Relaxed structures from a DFT study of interstitial Na at the coherent twin boundary on (111) in Si (Fd-3m)

They can include metastable forms, forms that only their symmetry keeps from distorting, and reference structures, such as a clean host or a free molecule. Many lattices were held, and may come from another functional. Learned potentials proposed many of the starting structures, and made any amorphous part.

A periodic cell with the fault and a point defect at one site (1 Na and 288 Si atoms, charge +1), relaxed in r2SCAN:
289
Lattice="11.54 -6.6626 0 0 13.3252 0 0 0 37.7229" pbc="T T T"
Na 1.92 1.113 1.541
Si 9.597 -3.319 2.336
Si 7.713 0.005 2.334
Si 11.523 0.022 2.334
Si 5.782 3.343 2.336
Si 9.604 3.313 2.334
Si 3.857 6.684 2.334
Si 7.667 6.668 2.334
Si 1.92 9.978 2.336
Si 5.776 9.976 2.334
Si 3.962 -0.066 2.387
Si 1.92 3.471 2.387
Si 11.417 6.597 2.387
Si 9.622 -1.105 3.137
Si 7.688 2.215 3.137
Si 11.53 2.23 3.137
Si 5.758 5.557 3.137
Si 3.85 8.893 3.137
Si 7.693 8.878 3.136
Si 11.501 -4.418 3.16
Si 5.854 -1.158 3.169
Si 3.879 2.244 3.161
Si 9.526 5.505 3.169
Si 1.92 5.655 3.169
Si 1.92 12.176 3.161
Si 11.531 -4.436 5.509
Si 5.776 -1.114 5.518
Si 9.613 -1.106 5.492
Si 3.847 2.226 5.509
Si 7.691 2.223 5.492
Si 11.534 2.223 5.492
Si 9.602 5.549 5.517
Si 1.919 5.567 5.517
Si 5.766 5.557 5.492
Si 3.844 8.885 5.492
Si 7.688 8.885 5.492
Si 1.919 12.212 5.509
Si 7.699 -2.224 6.289
Si 11.533 -2.213 6.283
Si 1.919 1.113 6.278
Si 5.772 1.113 6.284
Si 9.613 1.113 6.279
Si 7.679 4.439 6.289
Si 11.533 4.439 6.283
Si 3.846 4.45 6.283
Si 1.92 7.787 6.289
Si 5.766 7.776 6.279
Si 9.606 7.776 6.283
Si 3.846 11.102 6.283
Si 3.844 -2.22 8.635
Si 7.693 -2.221 8.639
Si 11.536 -2.217 8.635
Si 1.919 1.113 8.631
Si 5.767 1.112 8.635
Si 9.612 1.113 8.631
Si 3.842 4.446 8.635
Si 7.685 4.442 8.639
Si 11.534 4.443 8.635
Si 1.919 7.78 8.638
Si 5.765 7.775 8.631
Si 9.611 7.774 8.635
Si 11.535 -6.66 9.418
Si 5.768 -3.33 9.42
Si 9.615 -3.331 9.422
Si 3.843 0.002 9.417
Si 7.691 0.001 9.42
Si 11.536 0.004 9.42
Si 1.919 3.334 9.417
Si 5.763 3.332 9.423
Si 9.611 3.333 9.42
Si 3.842 6.667 9.42
Si 7.687 6.664 9.42
Si 1.919 9.999 9.422
Si 11.536 -6.661 11.791
Si 5.766 -3.33 11.792
Si 9.614 -3.33 11.794
Si 3.842 0.002 11.791
Si 7.69 0.002 11.792
Si 11.536 0.002 11.792
Si 1.919 3.333 11.791
Si 5.765 3.332 11.794
Si 9.612 3.333 11.792
Si 3.843 6.665 11.792
Si 7.689 6.664 11.792
Si 1.919 9.997 11.794
Si 3.843 -2.219 12.577
Si 7.689 -2.22 12.577
Si 11.536 -2.219 12.577
Si 1.919 1.112 12.576
Si 5.766 1.111 12.577
Si 9.612 1.112 12.578
Si 3.841 4.444 12.577
Si 7.689 4.443 12.577
Si 11.535 4.444 12.577
Si 1.919 7.775 12.577
Si 5.766 7.775 12.578
Si 9.612 7.774 12.577
Si 9.613 -5.551 14.929
Si 3.843 -2.219 14.929
Si 7.69 -2.22 14.929
Si 11.536 -2.219 14.929
Si 1.919 1.112 14.928
Si 5.766 1.111 14.929
Si 9.613 1.112 14.93
Si 3.842 4.443 14.929
Si 7.689 4.443 14.929
Si 11.536 4.443 14.929
Si 1.919 7.775 14.929
Si 5.766 7.774 14.93
Si 7.689 -4.441 15.71
Si 11.536 -4.441 15.71
Si 1.919 -1.109 15.71
Si 5.766 -1.109 15.711
Si 9.613 -1.109 15.71
Si 3.843 2.222 15.71
Si 7.689 2.222 15.71
Si 11.536 2.222 15.71
Si 1.919 5.554 15.711
Si 5.766 5.553 15.71
Si 9.612 5.553 15.711
Si 3.843 8.885 15.71
Si 7.69 -4.441 18.064
Si 11.536 -4.441 18.064
Si 1.92 -1.109 18.064
Si 5.766 -1.109 18.064
Si 9.613 -1.109 18.064
Si 3.843 2.222 18.064
Si 7.689 2.222 18.064
Si 11.536 2.222 18.064
Si 1.92 5.553 18.064
Si 5.766 5.553 18.064
Si 9.613 5.553 18.064
Si 3.843 8.885 18.064
Si 11.536 -6.661 18.846
Si 5.766 -3.33 18.846
Si 9.613 -3.33 18.846
Si 3.843 0.001 18.846
Si 7.69 0.001 18.846
Si 11.536 0.001 18.846
Si 1.919 3.332 18.846
Si 5.766 3.332 18.846
Si 9.613 3.332 18.846
Si 3.843 6.664 18.846
Si 7.69 6.664 18.846
Si 1.92 9.995 18.846
Si 11.537 -6.661 21.2
Si 5.767 -3.33 21.199
Si 9.614 -3.33 21.2
Si 3.844 0.001 21.2
Si 7.69 0.001 21.199
Si 11.537 0.001 21.199
Si 1.92 3.332 21.2
Si 5.767 3.332 21.2
Si 9.614 3.333 21.199
Si 3.844 6.664 21.199
Si 7.691 6.664 21.199
Si 1.92 9.995 21.2
Si 9.614 -5.551 21.982
Si 3.844 -2.22 21.982
Si 7.69 -2.22 21.981
Si 11.537 -2.22 21.981
Si 1.92 1.112 21.982
Si 5.767 1.112 21.982
Si 9.614 1.112 21.981
Si 3.844 4.443 21.982
Si 7.69 4.443 21.981
Si 11.537 4.443 21.982
Si 1.92 7.774 21.981
Si 5.767 7.774 21.98
Si 9.614 -5.55 24.335
Si 3.844 -2.219 24.335
Si 7.691 -2.219 24.335
Si 11.538 -2.219 24.335
Si 1.921 1.112 24.335
Si 5.768 1.112 24.335
Si 9.614 1.112 24.334
Si 3.844 4.444 24.335
Si 7.691 4.444 24.335
Si 11.538 4.444 24.335
Si 1.921 7.775 24.335
Si 5.768 7.775 24.334
Si 7.69 -4.44 25.116
Si 11.538 -4.44 25.117
Si 1.921 -1.109 25.117
Si 5.768 -1.109 25.116
Si 9.614 -1.108 25.116
Si 3.844 2.223 25.117
Si 7.692 2.223 25.116
Si 11.537 2.222 25.116
Si 1.921 5.554 25.116
Si 5.768 5.555 25.116
Si 9.614 5.554 25.116
Si 3.845 8.885 25.116
Si 7.69 -4.439 27.467
Si 11.538 -4.439 27.469
Si 1.922 -1.109 27.469
Si 5.769 -1.108 27.468
Si 9.615 -1.107 27.467
Si 3.846 2.224 27.469
Si 7.693 2.223 27.467
Si 11.538 2.222 27.467
Si 1.922 5.555 27.468
Si 5.769 5.556 27.467
Si 9.615 5.554 27.468
Si 3.846 8.885 27.467
Si 9.613 -3.328 28.25
Si 5.771 3.335 28.25
Si 1.922 9.994 28.25
Si 11.538 -6.66 28.253
Si 5.768 -3.329 28.254
Si 3.846 0.002 28.253
Si 7.691 0.003 28.254
Si 11.538 0.002 28.254
Si 1.922 3.334 28.253
Si 9.616 3.334 28.254
Si 3.845 6.665 28.254
Si 7.692 6.666 28.254
Si 11.536 -6.661 30.626
Si 5.767 -3.329 30.627
Si 9.609 -3.325 30.621
Si 3.847 0.002 30.626
Si 7.691 0.004 30.627
Si 11.537 0.002 30.627
Si 1.921 3.337 30.626
Si 5.774 3.338 30.621
Si 9.616 3.334 30.627
Si 3.846 6.665 30.627
Si 7.692 6.667 30.627
Si 1.921 9.99 30.621
Si 7.69 -4.438 31.413
Si 11.532 -4.435 31.4
Si 5.77 -1.108 31.414
Si 9.614 -1.106 31.413
Si 3.852 2.228 31.4
Si 7.693 2.225 31.413
Si 11.538 2.222 31.413
Si 1.922 5.557 31.414
Si 5.77 5.556 31.413
Si 9.614 5.555 31.414
Si 3.845 8.885 31.413
Si 1.922 12.21 31.4
Si 11.517 -4.427 33.748
Si 3.865 2.236 33.748
Si 1.921 12.194 33.748
Si 7.687 -4.437 33.765
Si 5.771 -1.109 33.767
Si 9.611 -1.105 33.765
Si 7.695 2.226 33.765
Si 11.537 2.22 33.765
Si 1.921 5.559 33.767
Si 5.771 5.558 33.765
Si 9.611 5.554 33.767
Si 3.845 8.883 33.765
Si 1.921 1.114 34.443
Si 3.849 -2.223 34.547
Si 11.536 -2.211 34.547
Si 5.774 1.112 34.548
Si 11.533 4.44 34.547
Si 3.847 4.451 34.547
Si 9.608 7.775 34.547
Si 7.692 -2.219 34.554
Si 9.614 1.114 34.554
Si 7.69 4.444 34.554
Si 1.921 7.778 34.554
Si 5.768 7.776 34.554
Si 1.921 1.113 36.763
Si 7.692 -2.219 36.91
Si 11.522 -2.203 36.902
Si 5.787 1.119 36.902
Si 9.614 1.113 36.91
Si 7.688 4.444 36.91
Si 11.532 4.424 36.902
Si 3.859 4.46 36.902
Si 1.92 7.778 36.91
Si 5.767 7.776 36.91
Si 9.593 7.781 36.902
Si 3.849 11.087 36.902
Si 5.775 -3.333 37.701
Si 9.613 -3.328 37.702
Si 3.884 -0.02 37.67
Si 7.698 -0.002 37.701
Si 11.537 0.012 37.701
Si 5.768 3.335 37.703
Si 9.606 3.33 37.701
Si 1.921 3.38 37.67
Si 11.498 6.643 37.669
Si 3.844 6.675 37.701
Si 7.683 6.661 37.701
Si 1.921 9.996 37.702

A periodic cell with the fault and a point defect at one site (1 Na and 288 Si atoms, charge +1), relaxed in r2SCAN:
289
Lattice="11.54 -6.6626 0 0 13.3252 0 0 0 37.7229" pbc="T T T"
Si 5.76 -3.326 2.314
Si 9.613 -3.327 2.319
Si 0 -0.001 2.325
Si 3.853 0 2.319
Si 7.693 0 2.324
Si 1.926 3.336 2.319
Si 5.78 3.337 2.313
Si 9.614 3.326 2.319
Si 0 6.651 2.313
Si 3.847 6.662 2.324
Si 7.687 6.662 2.319
Si 1.926 9.988 2.319
Si 7.683 -4.436 3.086
Si 1.928 -1.114 3.094
Si 5.772 -1.11 3.111
Si 9.615 -1.11 3.111
Si 0 2.226 3.094
Si 3.857 2.226 3.086
Si 7.693 2.219 3.111
Si 9.612 5.549 3.094
Si 1.925 5.553 3.111
Si 5.769 5.553 3.111
Si 0 8.871 3.086
Si 3.847 8.881 3.111
Si 7.607 -4.392 5.435
Si 1.959 -1.132 5.443
Si 0.001 2.261 5.443
Si 3.934 2.271 5.435
Si 9.582 5.531 5.443
Si 0 8.783 5.435
Si 5.768 -1.102 5.467
Si 9.611 -1.117 5.467
Si 7.702 2.219 5.466
Si 1.93 5.545 5.466
Si 5.773 5.561 5.467
Si 3.838 8.881 5.466
Si 9.499 -5.484 6.218
Si 2.043 1.179 6.218
Si 0.001 10.966 6.218
Si 3.863 -2.23 6.268
Si 7.684 -2.2 6.269
Si 5.794 1.108 6.269
Si 9.603 1.091 6.269
Si 7.678 4.433 6.268
Si 0.001 4.459 6.268
Si 3.857 4.463 6.269
Si 1.938 7.754 6.269
Si 5.747 7.771 6.269
Na 0.001 -0.001 7.068
Si 3.847 -2.221 8.622
Si 7.685 -2.216 8.623
Si 5.779 1.116 8.623
Si 9.617 1.101 8.623
Si 0 4.442 8.622
Si 3.855 4.447 8.623
Si 7.694 4.442 8.622
Si 1.924 7.763 8.623
Si 5.762 7.778 8.623
Si 9.577 -5.529 8.655
Si 1.964 1.134 8.655
Si 0.001 11.057 8.655
Si 5.768 -3.33 9.417
Si 9.611 -3.311 9.425
Si 3.868 -0.004 9.425
Si 7.694 0 9.417
Si 5.773 3.333 9.418
Si 9.603 3.316 9.425
Si 1.93 3.352 9.425
Si 0 6.66 9.417
Si 3.847 6.663 9.417
Si 7.673 6.658 9.425
Si 1.939 9.978 9.426
Si 0.001 0 9.568
Si 5.771 -3.331 11.792
Si 9.617 -3.323 11.799
Si 3.853 -0.002 11.799
Si 7.694 0.001 11.792
Si 1.924 3.339 11.799
Si 5.77 3.332 11.792
Si 9.611 3.328 11.799
Si 0 6.665 11.792
Si 3.847 6.664 11.792
Si 7.688 6.66 11.799
Si 1.93 9.991 11.799
Si 0 0.001 11.904
Si 9.597 -5.539 12.602
Si 3.85 -2.222 12.586
Si 7.691 -2.218 12.583
Si 1.944 1.123 12.602
Si 5.773 1.113 12.583
Si 9.616 1.108 12.584
Si 0 4.447 12.586
Si 3.85 4.445 12.583
Si 7.69 4.44 12.586
Si 1.924 7.77 12.583
Si 5.768 7.775 12.583
Si 0 11.081 12.602
Si 3.849 -2.22 14.938
Si 7.693 -2.218 14.937
Si 5.772 1.113 14.937
Si 9.617 1.11 14.937
Si 0.001 4.445 14.938
Si 3.849 4.444 14.937
Si 7.693 4.443 14.938
Si 1.924 7.773 14.937
Si 5.769 7.775 14.937
Si 9.611 -5.547 14.951
Si 1.931 1.116 14.951
Si 0.001 11.098 14.951
Si 7.687 -4.437 15.725
Si 1.926 -1.11 15.721
Si 5.77 -1.108 15.719
Si 9.616 -1.11 15.719
Si 0.001 2.225 15.721
Si 3.853 2.226 15.725
Si 7.695 2.222 15.719
Si 1.925 5.553 15.719
Si 5.771 5.555 15.719
Si 9.615 5.553 15.721
Si 0.001 8.878 15.725
Si 3.846 8.884 15.719
Si 7.691 -4.438 18.077
Si 1.924 -1.109 18.075
Si 5.771 -1.108 18.073
Si 9.617 -1.109 18.073
Si 0.001 2.223 18.075
Si 3.85 2.224 18.077
Si 7.694 2.222 18.073
Si 1.924 5.554 18.073
Si 5.77 5.554 18.073
Si 9.617 5.554 18.075
Si 0.001 8.882 18.077
Si 3.847 8.885 18.073
Si 5.768 -3.328 18.857
Si 9.616 -3.329 18.856
Si 0 0.002 18.855
Si 3.848 0.002 18.856
Si 7.694 0.002 18.855
Si 1.924 3.333 18.856
Si 5.773 3.334 18.857
Si 9.617 3.332 18.856
Si 0 6.662 18.857
Si 3.847 6.664 18.855
Si 7.693 6.665 18.856
Si 1.924 9.995 18.856
Si 5.769 -3.329 21.211
Si 9.617 -3.329 21.21
Si 0 0.002 21.209
Si 3.847 0.002 21.21
Si 7.694 0.002 21.209
Si 1.924 3.333 21.21
Si 5.771 3.333 21.211
Si 9.617 3.333 21.21
Si 0 6.663 21.211
Si 3.847 6.664 21.209
Si 7.693 6.664 21.21
Si 1.924 9.995 21.21
Si 9.617 -5.551 21.991
Si 3.846 -2.219 21.992
Si 7.693 -2.219 21.991
Si 1.923 1.112 21.991
Si 5.77 1.112 21.991
Si 9.617 1.112 21.991
Si 0 4.442 21.992
Si 3.847 4.443 21.991
Si 7.694 4.444 21.992
Si 1.923 7.774 21.991
Si 5.77 7.775 21.991
Si 0 11.106 21.991
Si 9.616 -5.551 24.344
Si 3.846 -2.22 24.345
Si 7.693 -2.22 24.345
Si 1.923 1.111 24.344
Si 5.77 1.111 24.345
Si 9.616 1.111 24.345
Si 0 4.442 24.345
Si 3.846 4.443 24.345
Si 7.693 4.443 24.345
Si 1.923 7.774 24.345
Si 5.77 7.774 24.345
Si 0 11.105 24.344
Si 7.693 -4.441 25.125
Si 1.923 -1.11 25.125
Si 5.769 -1.11 25.126
Si 9.616 -1.11 25.126
Si 0 2.221 25.126
Si 3.846 2.222 25.126
Si 7.693 2.222 25.126
Si 1.923 5.553 25.126
Si 5.77 5.553 25.126
Si 9.616 5.553 25.125
Si 0 8.884 25.125
Si 3.846 8.884 25.126
Si 7.693 -4.442 27.477
Si 1.923 -1.11 27.477
Si 5.769 -1.11 27.478
Si 9.616 -1.11 27.478
Si -0.001 2.221 27.477
Si 3.846 2.221 27.477
Si 7.693 2.221 27.478
Si 1.923 5.552 27.478
Si 5.769 5.552 27.477
Si 9.616 5.552 27.477
Si -0.001 8.883 27.477
Si 3.846 8.883 27.477
Si 5.769 -3.331 28.262
Si 9.616 -3.332 28.262
Si -0.001 0 28.261
Si 3.846 0 28.262
Si 7.692 0 28.262
Si 1.923 3.331 28.262
Si 5.769 3.331 28.262
Si 9.616 3.331 28.262
Si -0.001 6.663 28.263
Si 3.846 6.663 28.262
Si 7.693 6.663 28.262
Si 1.922 9.994 28.262
Si 5.769 -3.332 30.635
Si 9.616 -3.332 30.635
Si -0.001 0 30.633
Si 3.846 0 30.635
Si 7.692 0 30.635
Si 1.923 3.331 30.635
Si 5.769 3.331 30.635
Si 9.616 3.331 30.635
Si -0.001 6.662 30.635
Si 3.846 6.662 30.635
Si 7.693 6.662 30.635
Si 1.922 9.993 30.635
Si 7.693 -4.442 31.42
Si 1.922 -1.111 31.419
Si 5.769 -1.11 31.419
Si 9.616 -1.111 31.419
Si -0.001 2.22 31.419
Si 3.846 2.221 31.42
Si 7.693 2.221 31.419
Si 1.923 5.552 31.419
Si 5.769 5.552 31.419
Si 9.616 5.552 31.419
Si -0.001 8.883 31.42
Si 3.846 8.883 31.419
Si 7.692 -4.442 33.772
Si 1.922 -1.111 33.77
Si 5.769 -1.111 33.771
Si 9.616 -1.111 33.771
Si -0.001 2.219 33.77
Si 3.846 2.22 33.772
Si 7.693 2.22 33.771
Si 1.923 5.551 33.771
Si 5.769 5.552 33.771
Si 9.617 5.552 33.77
Si -0.001 8.883 33.772
Si 3.845 8.883 33.771
Si 9.616 -5.553 34.553
Si 3.845 -2.221 34.55
Si 7.692 -2.221 34.553
Si 1.922 1.11 34.553
Si 5.77 1.11 34.553
Si 9.616 1.109 34.553
Si -0.001 4.44 34.55
Si 3.846 4.442 34.553
Si 7.694 4.442 34.55
Si 1.923 7.772 34.553
Si 5.769 7.773 34.553
Si -0.001 11.104 34.553
Si 9.616 -5.553 36.908
Si 3.844 -2.22 36.903
Si 7.691 -2.22 36.906
Si 1.923 1.11 36.908
Si 5.771 1.11 36.906
Si 9.615 1.108 36.906
Si -0.001 4.438 36.903
Si 3.847 4.442 36.906
Si 7.695 4.443 36.903
Si 1.923 7.77 36.906
Si 5.768 7.773 36.906
Si -0.001 11.103 36.908
Si 5.766 -3.33 37.684
Si 9.615 -3.331 37.688
Si 0 -0.001 37.692
Si 3.847 0 37.687
Si 7.693 -0.001 37.692
Si 1.924 3.331 37.687
Si 5.773 3.333 37.684
Si 9.616 3.329 37.687
Si -0.001 6.658 37.684
Si 3.846 6.662 37.692
Si 7.691 6.663 37.688
Si 1.923 9.992 37.688

A periodic cell with the fault and a point defect at one site (1 Na and 288 Si atoms, charge +1), relaxed in r2SCAN:
289
Lattice="11.54 -6.6626 0 0 13.3252 0 0 0 37.7229" pbc="T T T"
Si 5.774 -3.333 0
Si 9.614 -3.329 -0.002
Si 3.867 -0.011 0.017
Si 7.697 -0.001 0
Si 5.773 3.334 -0.001
Si 9.613 3.33 0
Si 1.923 3.356 0.017
Si 0 6.668 0.001
Si 3.847 6.668 0.001
Si 7.69 6.661 0
Si 11.52 6.651 0.017
Si 1.923 9.991 -0.002
Si 5.771 -3.331 2.355
Si 9.615 -3.33 2.353
Si 3.853 -0.003 2.368
Si 7.695 0 2.355
Si 1.923 3.34 2.368
Si 5.771 3.333 2.354
Si 9.615 3.331 2.355
Si 0 6.665 2.355
Si 3.847 6.665 2.355
Si 7.692 6.663 2.355
Si 11.533 6.66 2.368
Si 1.923 9.993 2.353
Si 7.694 -4.442 3.137
Si 11.538 -4.44 3.139
Si 5.776 -1.113 3.144
Si 9.617 -1.109 3.138
Si 3.849 2.223 3.139
Si 7.693 2.221 3.137
Si 9.611 5.549 3.144
Si 1.924 5.56 3.144
Si 5.769 5.553 3.138
Si 0 8.885 3.138
Si 3.847 8.885 3.138
Si 1.923 12.213 3.139
Si 7.694 -4.442 5.491
Si 1.923 -1.111 5.492
Si 5.772 -1.111 5.496
Si 9.617 -1.11 5.492
Si -0.001 2.222 5.492
Si 3.847 2.221 5.493
Si 7.693 2.221 5.491
Si 1.923 5.555 5.496
Si 5.77 5.552 5.492
Si 9.614 5.551 5.496
Si 0 8.884 5.492
Si 3.847 8.884 5.492
Si 9.616 -5.552 6.274
Si 3.847 -2.221 6.274
Si 7.695 -2.222 6.275
Si 1.923 1.111 6.272
Si 5.771 1.111 6.274
Si 9.617 1.111 6.273
Si 0 4.443 6.274
Si 3.847 4.443 6.274
Si 7.692 4.441 6.275
Si 1.924 7.775 6.275
Si 5.77 7.773 6.273
Si 0 11.104 6.274
Si 9.617 -5.552 8.625
Si 3.847 -2.221 8.625
Si 7.694 -2.222 8.626
Si 1.923 1.11 8.624
Si 5.77 1.11 8.625
Si 9.617 1.11 8.625
Si 0 4.441 8.626
Si 3.847 4.441 8.626
Si 7.693 4.441 8.626
Si 1.923 7.774 8.626
Si 5.77 7.773 8.625
Si 0 11.104 8.626
Si 5.77 -3.332 9.41
Si 9.617 -3.332 9.411
Si 0 0 9.41
Si 3.847 0 9.41
Si 7.694 0 9.41
Si 1.924 3.331 9.41
Si 5.77 3.331 9.412
Si 9.617 3.331 9.41
Si 0 6.663 9.41
Si 3.847 6.663 9.41
Si 7.693 6.662 9.41
Si 1.924 9.994 9.411
Si 5.77 -3.332 11.783
Si 9.617 -3.332 11.783
Si 0 0 11.783
Si 3.847 0 11.782
Si 7.694 0 11.783
Si 1.924 3.331 11.783
Si 5.77 3.331 11.784
Si 9.617 3.331 11.783
Si 0 6.662 11.783
Si 3.847 6.662 11.783
Si 7.694 6.662 11.783
Si 1.924 9.993 11.783
Si 9.617 -5.553 12.568
Si 3.847 -2.221 12.568
Si 7.693 -2.221 12.568
Si 1.924 1.11 12.568
Si 5.77 1.11 12.568
Si 9.617 1.11 12.568
Si 0 4.441 12.568
Si 3.847 4.441 12.568
Si 7.694 4.441 12.568
Si 1.923 7.772 12.568
Si 5.77 7.772 12.568
Si 0 11.104 12.568
Si 9.618 -5.553 14.92
Si 3.847 -2.221 14.92
Si 7.694 -2.221 14.919
Si 1.924 1.11 14.92
Si 5.771 1.11 14.92
Si 9.618 1.11 14.92
Si 0.001 4.441 14.92
Si 3.848 4.441 14.92
Si 7.694 4.441 14.92
Si 1.924 7.772 14.92
Si 5.771 7.772 14.92
Si 0.001 11.104 14.92
Si 7.694 -4.442 15.701
Si 1.924 -1.111 15.701
Si 5.77 -1.111 15.701
Si 9.617 -1.111 15.701
Si 0.001 2.22 15.701
Si 3.847 2.22 15.701
Si 7.694 2.22 15.701
Si 1.924 5.551 15.701
Si 5.771 5.551 15.701
Si 9.618 5.552 15.701
Si 0.001 8.883 15.701
Si 3.847 8.883 15.701
Si 7.694 -4.442 18.055
Si 1.924 -1.111 18.055
Si 5.77 -1.111 18.054
Si 9.618 -1.111 18.055
Si 0.001 2.22 18.055
Si 3.848 2.22 18.055
Si 7.695 2.221 18.055
Si 1.924 5.551 18.054
Si 5.771 5.552 18.055
Si 9.619 5.552 18.054
Si 0.001 8.883 18.055
Si 3.848 8.883 18.055
Si 5.771 -3.331 18.836
Si 9.618 -3.332 18.836
Si 0.001 0 18.838
Si 3.847 0 18.838
Si 7.694 -0.001 18.836
Si 1.924 3.33 18.838
Si 5.771 3.331 18.837
Si 9.618 3.331 18.836
Si 0.001 6.662 18.836
Si 3.847 6.661 18.836
Si 7.695 6.662 18.836
Si 1.924 9.994 18.837
Si 5.771 -3.331 21.19
Si 9.618 -3.332 21.19
Si 0.002 0 21.192
Si 3.847 0 21.192
Si 7.694 0 21.19
Si 1.925 3.33 21.192
Si 5.771 3.331 21.191
Si 9.618 3.332 21.19
Si 0.002 6.661 21.19
Si 3.847 6.661 21.19
Si 7.695 6.662 21.19
Si 1.925 9.994 21.191
Si 9.618 -5.552 21.974
Si 3.847 -2.221 21.974
Si 7.695 -2.221 21.971
Si 1.924 1.11 21.977
Si 5.771 1.11 21.974
Si 9.618 1.11 21.968
Si 0.001 4.441 21.974
Si 3.848 4.441 21.974
Si 7.694 4.441 21.971
Si 1.924 7.773 21.971
Si 5.771 7.773 21.968
Si 0.001 11.104 21.974
Si 9.617 -5.552 24.328
Si 3.848 -2.222 24.328
Si 7.695 -2.221 24.324
Si 1.925 1.11 24.333
Si 5.772 1.111 24.328
Si 9.618 1.111 24.32
Si 0.001 4.443 24.328
Si 3.848 4.443 24.328
Si 7.694 4.442 24.325
Si 1.924 7.773 24.325
Si 5.771 7.773 24.32
Si 0.001 11.103 24.328
Si 5.773 -1.111 25.107
Si 9.617 -1.108 25.105
Si -0.001 2.222 25.112
Si 3.849 2.222 25.112
Si 7.697 2.22 25.105
Si 1.924 5.554 25.108
Si 5.772 5.555 25.105
Si 9.616 5.551 25.107
Si -0.001 8.881 25.105
Si 3.849 8.881 25.105
Si 7.691 8.883 25.105
Si 1.924 12.213 25.112
Si 11.537 -4.439 27.466
Si 5.776 -1.113 27.459
Si 9.614 -1.101 27.456
Si 3.851 2.224 27.467
Si 7.702 2.22 27.457
Si 11.535 2.215 27.457
Si 9.612 5.55 27.459
Si 1.924 5.559 27.459
Si 5.774 5.561 27.457
Si 3.853 8.878 27.457
Si 7.686 8.883 27.456
Si 1.924 12.211 27.467
Si 9.605 -3.323 28.23
Si 3.853 -0.003 28.239
Si 1.924 3.339 28.239
Si 5.782 3.339 28.231
Si 11.535 6.66 28.239
Si 1.924 9.98 28.231
Si 5.768 -3.331 28.253
Si 7.692 0.004 28.253
Si 11.539 -0.002 28.253
Si 9.62 3.331 28.254
Si 3.849 6.661 28.254
Si 7.695 6.666 28.253
Si 9.528 -3.279 30.597
Si 3.882 -0.02 30.606
Si 7.691 0.011 30.628
Si 11.533 -0.006 30.628
Si 9.626 3.329 30.628
Si 1.922 3.374 30.606
Si 5.857 3.382 30.598
Si 11.503 6.643 30.606
Si 3.854 6.657 30.628
Si 7.695 6.673 30.628
Si 1.924 9.893 30.598
Si 5.76 9.992 30.628
Si 11.418 -4.371 31.383
Si 5.787 -1.119 31.431
Si 9.607 -1.088 31.433
Si 7.717 2.22 31.434
Si 11.527 2.202 31.434
Si 3.967 2.292 31.383
Si 9.6 5.543 31.431
Si 1.924 5.573 31.431
Si 5.78 5.574 31.434
Si 3.861 8.865 31.434
Si 7.669 8.882 31.434
Si 1.923 12.076 31.383
Na 1.922 1.111 32.22
Si 7.685 -4.436 33.788
Si 11.499 -4.417 33.819
Si 5.77 -1.11 33.785
Si 9.608 -1.105 33.788
Si 3.886 2.244 33.819
Si 7.701 2.226 33.788
Si 1.923 5.553 33.786
Si 5.778 5.557 33.788
Si 9.616 5.553 33.786
Si 0 8.874 33.788
Si 3.847 8.875 33.788
Si 1.923 12.17 33.819
Si 7.691 -2.218 34.578
Si 11.534 -2.199 34.585
Si 5.79 1.106 34.585
Si 9.617 1.111 34.578
Si 7.696 4.444 34.578
Si 11.525 4.427 34.585
Si 3.852 4.463 34.585
Si 1.924 7.771 34.578
Si 5.77 7.774 34.578
Si 9.596 7.768 34.585
Si 3.862 11.09 34.585
Si 1.922 1.111 34.724
Si 7.692 -2.219 36.933
Si 11.535 -2.215 36.94
Si 5.776 1.113 36.94
Si 9.616 1.111 36.934
Si 3.851 4.448 36.94
Si 7.694 4.443 36.933
Si 11.538 4.436 36.94
Si 1.923 7.772 36.933
Si 5.77 7.774 36.934
Si 9.61 7.775 36.94
Si 3.849 11.098 36.94
Si 1.923 1.111 37.043
